Relaxed structures: Fm-3m Na2S(110) on Ibam Ba2ZnAs2(010)

3 cells of Na2S(110) on 2 of Ba2ZnAs2(010), with [001] along [001]; the film is strained by +1.0% and +0.2% in the plane and −0.3% along its normal. The learned potential PET-MAD placed the film on the substrate, for up to three pairs of terminations. DFT then relaxed up to 6 Å on each side of the interface, with the rest of the substrate held and the rest of the film rigid, and the same atoms of each slab alone.

The interface (32 As, 32 Ba, 48 Na, 24 S and 16 Zn atoms), relaxed in r2SCAN+rVV10:
152
Lattice="6.543 0 0 0 13.7614 0 0 0 56" pbc="T T F"
Ba 3.272 1.462 6.769
Ba 6.541 5.43 6.767
Ba 3.272 8.343 6.769
Ba 6.541 12.31 6.767
As 0 2.061 7.218
As 3.267 4.833 7.218
As 0 8.942 7.218
As 3.267 11.714 7.218
Zn 1.639 3.448 8.663
Zn 4.907 3.45 8.664
Zn 1.639 10.329 8.663
Zn 4.907 10.33 8.664
As 3.272 2.05 10.049
As 3.272 8.931 10.049
As 0 4.838 10.05
As 0 11.719 10.05
Ba 0 1.338 10.506
Ba 3.27 5.554 10.508
Ba 0 8.219 10.506
Ba 3.27 12.435 10.508
Ba 3.272 2.097 13.452
Ba 0 4.784 13.452
Ba 3.272 8.978 13.452
Ba 0 11.664 13.452
As 0 1.385 13.875
As 3.272 5.495 13.875
As 0 8.266 13.875
As 3.272 12.376 13.875
Zn 1.636 0 15.321
Zn 4.907 0 15.321
Zn 1.636 6.881 15.321
Zn 4.907 6.881 15.321
As 3.272 1.385 16.767
As 0 5.495 16.767
As 3.272 8.266 16.767
As 0 12.376 16.767
Ba 0 2.097 17.19
Ba 3.272 4.784 17.19
Ba 0 8.978 17.19
Ba 3.272 11.664 17.19
Ba 3.272 1.343 20.171
Ba 0 5.537 20.171
Ba 3.272 8.224 20.171
Ba 0 12.418 20.171
As 0 2.055 20.594
As 3.272 4.826 20.594
As 0 8.936 20.594
As 3.272 11.706 20.594
Zn 1.636 3.44 22.039
Zn 4.907 3.44 22.039
Zn 1.636 10.321 22.039
Zn 4.907 10.321 22.039
As 3.272 2.055 23.485
As 0 4.826 23.485
As 3.272 8.936 23.485
As 0 11.706 23.485
Ba 0 1.343 23.908
Ba 3.272 5.537 23.908
Ba 0 8.224 23.908
Ba 3.272 12.418 23.908
Ba 3.287 2.11 26.867
Ba 6.541 4.779 26.89
Ba 3.273 8.97 26.893
Ba 6.528 11.636 26.866
As 0.02 1.389 27.337
As 3.25 5.482 27.263
As 0.021 8.262 27.262
As 3.25 12.357 27.336
Zn 1.637 6.872 28.735
Zn 4.906 6.872 28.715
Zn 1.635 13.752 28.698
Zn 4.907 13.751 28.733
As 3.35 1.417 30.139
As 6.463 12.326 30.138
As 6.482 5.501 30.156
As 3.332 8.242 30.158
Ba 3.235 4.755 30.525
Ba 0.035 8.985 30.524
Ba 0.134 1.96 30.681
Ba 3.135 11.791 30.689
Na 0.077 6.455 33.074
Na 3.195 7.276 33.069
Na 3.454 1.963 33.151
Na 6.349 11.758 33.152
S 1.912 4.437 33.417
S 1.342 9.273 33.424
S 1.636 13.736 33.611
Na 0.609 2.3 34.23
Na 2.643 11.406 34.242
Na 3.385 4.571 35.638
S 4.901 6.856 35.578
Na 6.414 9.142 35.643
S 4.964 2.281 35.721
Na 0.075 4.726 35.714
Na 3.182 8.981 35.716
S 4.841 11.432 35.721
Na 3.317 0.088 35.789
Na 6.491 13.625 35.79
Na 3.266 2.269 37.999
Na 6.538 2.269 37.999
S 1.631 4.562 37.999
Na 3.266 6.856 37.999
Na 6.538 6.856 37.999
S 1.631 9.149 37.999
Na 3.266 11.443 37.999
Na 6.538 11.443 37.999
S 1.631 13.737 37.999
S 4.902 2.269 40.281
Na 3.266 4.562 40.281
Na 6.538 4.562 40.281
S 4.902 6.856 40.281
Na 3.266 9.149 40.281
Na 6.538 9.149 40.281
S 4.902 11.443 40.281
Na 3.266 13.737 40.281
Na 6.538 13.737 40.281
Na 3.266 2.269 42.563
Na 6.538 2.269 42.563
S 1.631 4.562 42.563
Na 3.266 6.856 42.563
Na 6.538 6.856 42.563
S 1.631 9.149 42.563
Na 3.266 11.443 42.563
Na 6.538 11.443 42.563
S 1.631 13.737 42.563
S 4.902 2.269 44.845
Na 3.266 4.562 44.845
Na 6.538 4.562 44.845
S 4.902 6.856 44.845
Na 3.266 9.149 44.845
Na 6.538 9.149 44.845
S 4.902 11.443 44.845
Na 3.266 13.737 44.845
Na 6.538 13.737 44.845
Na 3.268 2.268 47.106
Na 6.529 2.268 47.109
Na 3.268 6.855 47.106
Na 6.529 6.855 47.109
Na 3.268 11.442 47.106
Na 6.529 11.442 47.109
S 1.629 4.563 47.19
S 1.629 9.15 47.19
S 1.629 13.737 47.19
S 4.899 2.27 49.327
S 4.899 6.857 49.327
S 4.899 11.444 49.327
Na 3.405 4.563 49.355
Na 6.392 4.563 49.356
Na 6.392 9.15 49.356
Na 3.405 9.15 49.355
Na 3.405 13.738 49.355
Na 6.392 13.737 49.356

The strained slab of Fm-3m Na2S(110) alone (48 Na and 24 S atoms), relaxed in r2SCAN+rVV10:
72
Lattice="6.543 0 0 0 13.7614 0 0 0 30.24" pbc="T T F"
Na 0.132 2.263 7.189
Na 3.116 2.265 7.19
S 1.624 4.557 7.222
Na 0.129 6.854 7.184
Na 3.111 6.851 7.201
S 1.627 9.145 7.222
Na 0.139 11.441 7.191
Na 3.121 11.434 7.188
S 1.631 13.731 7.22
S 4.901 2.263 9.356
Na 3.263 4.556 9.435
Na 6.537 4.555 9.44
S 4.903 6.851 9.357
Na 3.268 9.143 9.435
Na 6.538 9.146 9.439
S 4.904 11.438 9.355
Na 3.265 13.728 9.435
Na 6.54 13.73 9.437
Na 3.268 2.26 11.698
Na 6.54 2.26 11.698
S 1.633 4.554 11.698
Na 3.268 6.847 11.698
Na 6.54 6.847 11.698
S 1.633 9.141 11.698
Na 3.268 11.434 11.698
Na 6.54 11.434 11.698
S 1.633 13.728 11.698
S 4.904 2.26 13.981
Na 3.268 4.554 13.981
Na 6.54 4.554 13.981
S 4.904 6.847 13.981
Na 3.268 9.141 13.981
Na 6.54 9.141 13.981
S 4.904 11.434 13.981
Na 3.268 13.728 13.981
Na 6.54 13.728 13.981
Na 3.268 2.26 16.263
Na 6.54 2.26 16.263
S 1.633 4.554 16.263
Na 3.268 6.847 16.263
Na 6.54 6.847 16.263
S 1.633 9.141 16.263
Na 3.268 11.434 16.263
Na 6.54 11.434 16.263
S 1.633 13.728 16.263
S 4.904 2.26 18.545
Na 3.268 4.554 18.545
Na 6.54 4.554 18.545
S 4.904 6.847 18.545
Na 3.268 9.141 18.545
Na 6.54 9.141 18.545
S 4.904 11.434 18.545
Na 3.268 13.728 18.545
Na 6.54 13.728 18.545
Na 3.27 2.259 20.806
Na 6.531 2.259 20.809
Na 3.27 6.846 20.806
Na 6.531 6.846 20.809
Na 3.27 11.434 20.806
Na 6.531 11.433 20.809
S 1.631 4.554 20.889
S 1.631 9.141 20.889
S 1.631 13.728 20.889
S 4.901 2.261 23.026
S 4.901 6.848 23.026
S 4.901 11.435 23.026
Na 3.407 4.555 23.054
Na 6.395 4.554 23.056
Na 3.407 9.142 23.054
Na 6.395 9.141 23.056
Na 3.407 13.729 23.054
Na 6.395 13.728 23.056
